Relaxed structures from a DFT study of these cases:
- O in place of one Si atom in the top plane of the Si/Ti-terminated C54-TiSi2(131) surface; axes a < b < c
- O in place of one Si atom 0.5 Å below the Si/Ti-terminated C54-TiSi2(131) surface; axes a < b < c
- O in place of one Si atom 2.8 Å below the Si/Ti-terminated C54-TiSi2(131) surface; axes a < b < c
- O in place of one Si atom 4.6 Å below the Si/Ti-terminated C54-TiSi2(131) surface; axes a < b < c

They can include metastable forms, forms that only their symmetry keeps from distorting, and reference structures, such as a clean host or a free molecule. Many lattices were held, and may come from another functional. Learned potentials proposed many of the starting structures, and made any amorphous part.

A slab (1 O, 39 Si and 20 Ti atoms), relaxed in rev-vdW-DF2 with the first 18 atoms held:
60
Lattice="8.3057 0 0 -4.139 8.8658 0 0 0 23.3" pbc="T T F"
Si -1.577 3.965 5.5
Si 1.216 3.954 5.54
Ti 3.972 3.96 5.52
Ti -2.25 8.393 5.52
Si 0.507 8.398 5.5
Si 3.299 8.387 5.54
Si 0.493 1.588 6.075
Si 3.285 1.577 6.115
Ti 6.042 1.582 6.095
Ti -0.18 6.015 6.095
Si 2.576 6.021 6.075
Si 5.368 6.01 6.115
Ti -0.194 3.316 7.821
Si 2.562 3.321 7.801
Si 5.355 3.31 7.841
Si -0.868 7.743 7.841
Ti 1.889 7.749 7.821
Si 4.646 7.754 7.801
Si 4.61 0.957 8.325
Si -1.614 5.389 8.323
Ti 1.865 0.941 8.365
Si 7.42 0.933 8.381
Si 1.198 5.366 8.383
Ti 3.947 5.375 8.363
Si 1.186 2.66 10.136
Ti 3.951 2.674 10.101
Si 6.705 2.672 10.087
Ti -2.268 7.103 10.111
Si 0.477 7.104 10.088
Si 3.264 7.098 10.124
Si 0.468 0.29 10.675
Si 3.253 0.294 10.697
Ti 5.997 0.295 10.689
Ti -0.212 4.735 10.696
Si 2.553 4.74 10.67
Si 5.329 4.735 10.681
Ti -0.203 2.045 12.389
Si 2.54 2.036 12.369
Si 5.322 2.035 12.407
Ti 1.862 6.475 12.409
Si 4.629 6.472 12.398
Si -0.885 6.473 12.473
Si 0.43 8.541 12.946
Si -1.626 4.082 12.987
Ti 3.93 4.102 12.99
Ti -2.298 8.532 13.019
Si 3.309 8.501 13.041
Si 1.221 4.074 13.085
Si 6.693 1.495 14.524
Si 0.382 5.86 14.582
Si 1.179 1.457 14.668
Ti -2.29 5.849 14.659
Si 3.245 5.85 14.713
Ti 4.004 1.311 14.868
Ti -0.234 3.465 15.244
Si 4.542 7.926 15.231
Si 2.526 3.531 15.27
Si 5.304 3.524 15.277
Ti 1.701 8.015 15.254
O 4.515 0.074 16.153

A slab (1 O, 39 Si and 20 Ti atoms), relaxed in rev-vdW-DF2 with the first 18 atoms held:
60
Lattice="8.3057 0 0 -4.139 8.8658 0 0 0 23.3" pbc="T T F"
Si -1.577 3.965 5.5
Si 1.216 3.954 5.54
Ti 3.972 3.96 5.52
Ti -2.25 8.393 5.52
Si 0.507 8.398 5.5
Si 3.299 8.387 5.54
Si 0.493 1.588 6.075
Si 3.285 1.577 6.115
Ti 6.042 1.582 6.095
Ti -0.18 6.015 6.095
Si 2.576 6.021 6.075
Si 5.368 6.01 6.115
Ti -0.194 3.316 7.821
Si 2.562 3.321 7.801
Si 5.355 3.31 7.841
Si -0.868 7.743 7.841
Ti 1.889 7.749 7.821
Si 4.646 7.754 7.801
Si 4.607 0.958 8.333
Si -1.611 5.389 8.32
Ti 1.867 0.939 8.363
Si 7.423 0.933 8.375
Si 1.202 5.363 8.389
Ti 3.947 5.374 8.365
Si 1.204 2.656 10.147
Ti 3.946 2.672 10.129
Si 6.709 2.663 10.083
Ti -2.272 7.109 10.101
Si 0.485 7.103 10.099
Si 3.27 7.098 10.132
Si 0.465 0.298 10.664
Si 3.25 0.302 10.706
Ti 6.017 0.29 10.689
Ti -0.211 4.714 10.674
Si 2.55 4.748 10.667
Si 5.344 4.726 10.667
Ti -0.232 2.028 12.398
Si -0.859 6.434 12.447
Si 4.659 6.453 12.38
Si 2.494 2.043 12.485
Si 5.35 1.997 12.452
Ti 1.901 6.464 12.48
Si -1.639 4.071 12.899
Si 0.446 8.511 12.935
Si 1.159 4.077 12.972
Ti 3.931 4.084 12.976
Ti -2.272 8.517 12.968
Si 3.359 8.513 13.082
Ti 3.942 1.361 14.645
Ti -2.281 5.747 14.648
Si 6.649 1.397 14.712
Si 0.303 5.899 14.67
Si 3.331 5.89 14.776
Ti -0.116 3.402 15.198
Si -3.616 7.925 15.21
Ti 1.803 7.897 15.217
Si 5.398 3.414 15.314
Si -1.104 7.961 15.324
Si 2.984 3.686 15.474
O 1.518 3.14 16.074

A slab (1 O, 39 Si and 20 Ti atoms), relaxed in rev-vdW-DF2 with the first 18 atoms held:
60
Lattice="8.3057 0 0 -4.139 8.8658 0 0 0 23.3" pbc="T T F"
Si -1.577 3.965 5.5
Si 1.216 3.954 5.54
Ti 3.972 3.96 5.52
Ti -2.25 8.393 5.52
Si 0.507 8.398 5.5
Si 3.299 8.387 5.54
Si 0.493 1.588 6.075
Si 3.285 1.577 6.115
Ti 6.042 1.582 6.095
Ti -0.18 6.015 6.095
Si 2.576 6.021 6.075
Si 5.368 6.01 6.115
Ti -0.194 3.316 7.821
Si 2.562 3.321 7.801
Si 5.355 3.31 7.841
Si -0.868 7.743 7.841
Ti 1.889 7.749 7.821
Si 4.646 7.754 7.801
Si 4.608 0.956 8.331
Si -1.615 5.39 8.313
Ti 1.866 0.938 8.365
Si 7.426 0.929 8.382
Si 1.198 5.366 8.382
Ti 3.946 5.376 8.359
Si 1.183 2.657 10.137
Ti 3.942 2.668 10.12
Si 6.702 2.663 10.072
Ti -2.267 7.112 10.104
Si 0.49 7.104 10.104
Si 3.277 7.093 10.143
Si 2.534 4.744 10.642
Si 0.467 0.29 10.687
Si 3.25 0.297 10.721
Ti 6.025 0.285 10.708
Ti -0.214 4.716 10.659
Si 5.341 4.734 10.658
Ti -0.259 2.029 12.401
Si 5.3 2 12.412
Si -0.861 6.414 12.448
Si 4.654 6.457 12.389
Si 2.475 2.019 12.484
Ti 1.913 6.466 12.485
Si -1.671 4.043 12.905
Si 1.197 4.059 12.943
Ti 3.921 4.079 12.872
Ti -2.273 8.5 13.012
Si 0.452 8.488 12.963
Si 3.387 8.526 13.22
Ti 3.883 1.367 14.661
Si 6.504 1.371 14.725
Ti -2.226 5.709 14.658
Si 0.356 5.861 14.675
Si 3.427 5.743 14.756
Ti -0.157 3.32 15.118
Si 2.526 3.523 15.131
Si 5.058 3.527 15.288
Ti 1.822 7.812 15.272
Si 4.674 7.778 15.331
Si -1.091 7.944 15.342
O -0.799 1.873 16.032

A slab (1 O, 39 Si and 20 Ti atoms), relaxed in rev-vdW-DF2 with the first 18 atoms held:
60
Lattice="8.3057 0 0 -4.139 8.8658 0 0 0 23.3" pbc="T T F"
Si -1.577 3.965 5.5
Si 1.216 3.954 5.54
Ti 3.972 3.96 5.52
Ti -2.25 8.393 5.52
Si 0.507 8.398 5.5
Si 3.299 8.387 5.54
Si 0.493 1.588 6.075
Si 3.285 1.577 6.115
Ti 6.042 1.582 6.095
Ti -0.18 6.015 6.095
Si 2.576 6.021 6.075
Si 5.368 6.01 6.115
Ti -0.194 3.316 7.821
Si 2.562 3.321 7.801
Si 5.355 3.31 7.841
Si -0.868 7.743 7.841
Ti 1.889 7.749 7.821
Si 4.646 7.754 7.801
Ti 1.864 0.941 8.338
Si 4.608 0.971 8.325
Si -1.62 5.381 8.311
Si 7.409 0.941 8.393
Si 1.206 5.359 8.36
Ti 3.95 5.375 8.352
Si 1.188 2.684 10.086
Ti -2.256 7.087 10.098
Si 0.522 7.067 10.085
Si 3.281 7.094 10.13
Ti 3.984 2.657 10.195
Si 6.685 2.67 10.156
Si 0.472 0.307 10.623
Si 2.552 4.747 10.645
Si 3.296 0.228 10.66
Ti 6.029 0.288 10.708
Ti -0.2 4.717 10.675
Si 5.366 4.74 10.707
Si 2.361 1.99 12.156
Ti -0.191 2.085 12.378
O 4.073 2.338 12.44
Si -0.883 6.413 12.436
Ti 1.924 6.457 12.443
Si 4.653 6.54 12.373
Si 0.43 8.388 12.885
Ti -2.27 8.537 12.928
Si -1.62 4.105 13.007
Ti 3.944 4.206 12.995
Si 3.308 8.562 13.014
Si 1.216 4.099 13.074
Ti 3.986 1.52 14.308
Si 6.597 1.567 14.479
Si 1.284 1.481 14.63
Ti -2.256 5.912 14.679
Si 3.321 5.946 14.749
Si 0.415 5.935 14.762
Ti -0.21 3.482 15.247
Si 5.323 3.547 15.247
Si -3.662 8.041 15.241
Ti 1.837 8.015 15.16
Si -0.892 8.07 15.197
Si 2.581 3.52 15.262

A slab (1 O, 39 Si and 20 Ti atoms), relaxed in rev-vdW-DF2 with the first 18 atoms held:
60
Lattice="8.3057 0 0 -4.139 8.8658 0 0 0 23.3" pbc="T T F"
Si -1.577 3.965 5.5
Si 1.216 3.954 5.54
Ti 3.972 3.96 5.52
Ti -2.25 8.393 5.52
Si 0.507 8.398 5.5
Si 3.299 8.387 5.54
Si 0.493 1.588 6.075
Si 3.285 1.577 6.115
Ti 6.042 1.582 6.095
Ti -0.18 6.015 6.095
Si 2.576 6.021 6.075
Si 5.368 6.01 6.115
Ti -0.194 3.316 7.821
Si 2.562 3.321 7.801
Si 5.355 3.31 7.841
Si -0.868 7.743 7.841
Ti 1.889 7.749 7.821
Si 4.646 7.754 7.801
Si 4.601 0.961 8.33
Si -1.628 5.399 8.318
Ti 1.857 0.948 8.366
Si 7.412 0.936 8.406
Si 1.198 5.364 8.384
Ti 3.942 5.373 8.355
Si 6.682 2.826 9.956
Si 1.173 2.665 10.14
Ti -2.277 7.127 10.116
Si 0.461 7.086 10.08
Si 3.268 7.059 10.129
Ti 4.028 2.661 10.205
Si 0.455 0.311 10.66
Si 3.236 0.296 10.718
Ti 6.004 0.256 10.7
Si 2.541 4.715 10.673
Ti -0.223 4.753 10.707
Si 5.325 4.798 10.762
O 5.954 2.049 11.369
Ti -0.341 2.071 12.364
Si 2.578 2.057 12.404
Ti 1.844 6.46 12.427
Si 4.604 6.521 12.42
Si -0.903 6.494 12.464
Ti 3.874 4.149 13.019
Si -1.659 4.217 12.975
Si 0.417 8.512 12.988
Ti -2.323 8.559 13.002
Si 1.164 4.06 13.052
Si 3.269 8.506 13.075
Si 6.426 1.471 14.495
Si 1.105 1.44 14.666
Ti 3.82 1.428 14.66
Ti -2.341 5.885 14.702
Si 3.211 5.875 14.713
Si 0.348 5.872 14.751
Ti -0.349 3.447 15.197
Si 5.261 3.499 15.152
Ti 1.794 7.932 15.241
Si 2.393 3.505 15.303
Si -0.955 7.954 15.276
Si 4.532 7.98 15.28

A slab (1 O, 39 Si and 20 Ti atoms), relaxed in rev-vdW-DF2 with the first 18 atoms held:
60
Lattice="8.3057 0 0 -4.139 8.8658 0 0 0 23.3" pbc="T T F"
Si -1.577 3.965 5.5
Si 1.216 3.954 5.54
Ti 3.972 3.96 5.52
Ti -2.25 8.393 5.52
Si 0.507 8.398 5.5
Si 3.299 8.387 5.54
Si 0.493 1.588 6.075
Si 3.285 1.577 6.115
Ti 6.042 1.582 6.095
Ti -0.18 6.015 6.095
Si 2.576 6.021 6.075
Si 5.368 6.01 6.115
Ti -0.194 3.316 7.821
Si 2.562 3.321 7.801
Si 5.355 3.31 7.841
Si -0.868 7.743 7.841
Ti 1.889 7.749 7.821
Si 4.646 7.754 7.801
Si 4.612 0.943 8.298
Ti 1.866 0.936 8.376
Si 7.418 0.941 8.4
Si -1.641 5.361 8.411
Si 1.196 5.363 8.367
Ti 3.973 5.37 8.46
Si 1.184 2.703 10.114
Ti 3.968 2.662 10.092
Si 6.723 2.695 10.094
Ti -2.288 7.132 10.124
Si 0.47 7.152 10.077
Si 3.303 7.219 10.168
O 4.088 4.494 10.635
Ti -0.205 4.758 10.649
Si 2.382 4.967 10.582
Si 3.238 0.3 10.7
Ti 5.994 0.343 10.69
Si 0.487 0.385 10.697
Si 2.537 2.118 12.393
Si -0.914 6.511 12.397
Ti 1.855 6.581 12.449
Si 4.583 6.664 12.427
Ti -0.209 2.118 12.459
Si 5.342 2.067 12.468
Si -1.707 4.175 12.795
Ti 3.929 4.219 12.792
Si 0.42 8.586 12.949
Si 1.188 4.167 12.967
Ti -2.288 8.648 13
Si 3.267 8.611 13.074
Ti -2.298 5.886 14.592
Si 0.329 5.954 14.63
Ti 3.909 1.455 14.657
Si 6.529 1.518 14.679
Si 3.319 5.89 14.693
Si 1.172 1.484 14.758
Ti -0.327 3.537 15.125
Si 2.533 3.581 15.108
Si 5.187 3.609 15.207
Ti 1.794 7.939 15.209
Si -3.707 7.979 15.269
Si -0.996 8.008 15.292

A slab (1 O, 39 Si and 20 Ti atoms), relaxed in rev-vdW-DF2 with the first 18 atoms held:
60
Lattice="8.3057 0 0 -4.139 8.8658 0 0 0 23.3" pbc="T T F"
Si -1.577 3.965 5.5
Si 1.216 3.954 5.54
Ti 3.972 3.96 5.52
Ti -2.25 8.393 5.52
Si 0.507 8.398 5.5
Si 3.299 8.387 5.54
Si 0.493 1.588 6.075
Si 3.285 1.577 6.115
Ti 6.042 1.582 6.095
Ti -0.18 6.015 6.095
Si 2.576 6.021 6.075
Si 5.368 6.01 6.115
Ti -0.194 3.316 7.821
Si 2.562 3.321 7.801
Si 5.355 3.31 7.841
Si -0.868 7.743 7.841
Ti 1.889 7.749 7.821
Si 4.646 7.754 7.801
Si -1.636 5.344 8.157
Si 4.609 0.962 8.337
Si 7.418 0.927 8.375
Ti 1.858 0.962 8.388
Si 1.203 5.368 8.403
Ti 3.995 5.374 8.457
O -2.291 5.323 9.814
Si 6.728 2.608 10.063
Ti 3.967 2.727 10.107
Si 1.195 2.756 10.141
Si 0.481 7.139 10.089
Si 3.263 7.15 10.168
Ti -2.287 7.192 10.152
Ti 5.985 0.306 10.709
Si 0.431 0.414 10.68
Si 3.255 0.387 10.716
Ti -0.325 4.778 10.651
Si 2.664 4.8 10.745
Si 2.495 2.118 12.401
Si 5.292 2.101 12.427
Si 4.52 6.559 12.446
Ti -0.26 2.107 12.46
Si -0.901 6.512 12.486
Ti 1.812 6.541 12.461
Si -1.75 4.152 12.876
Ti -2.337 8.61 12.963
Si 0.398 8.588 12.968
Si 1.151 4.146 13.067
Ti 3.851 4.162 13.078
Si 3.24 8.567 13.079
Ti -2.369 5.878 14.623
Si 1.157 1.463 14.728
Ti 3.863 1.464 14.668
Si 6.498 1.502 14.658
Si 0.28 5.939 14.685
Si 3.197 5.936 14.752
Ti -0.35 3.517 15.196
Si 2.418 3.557 15.286
Si 5.234 3.559 15.313
Si -1.064 8.009 15.284
Ti 1.729 7.959 15.254
Si 4.57 8.001 15.267
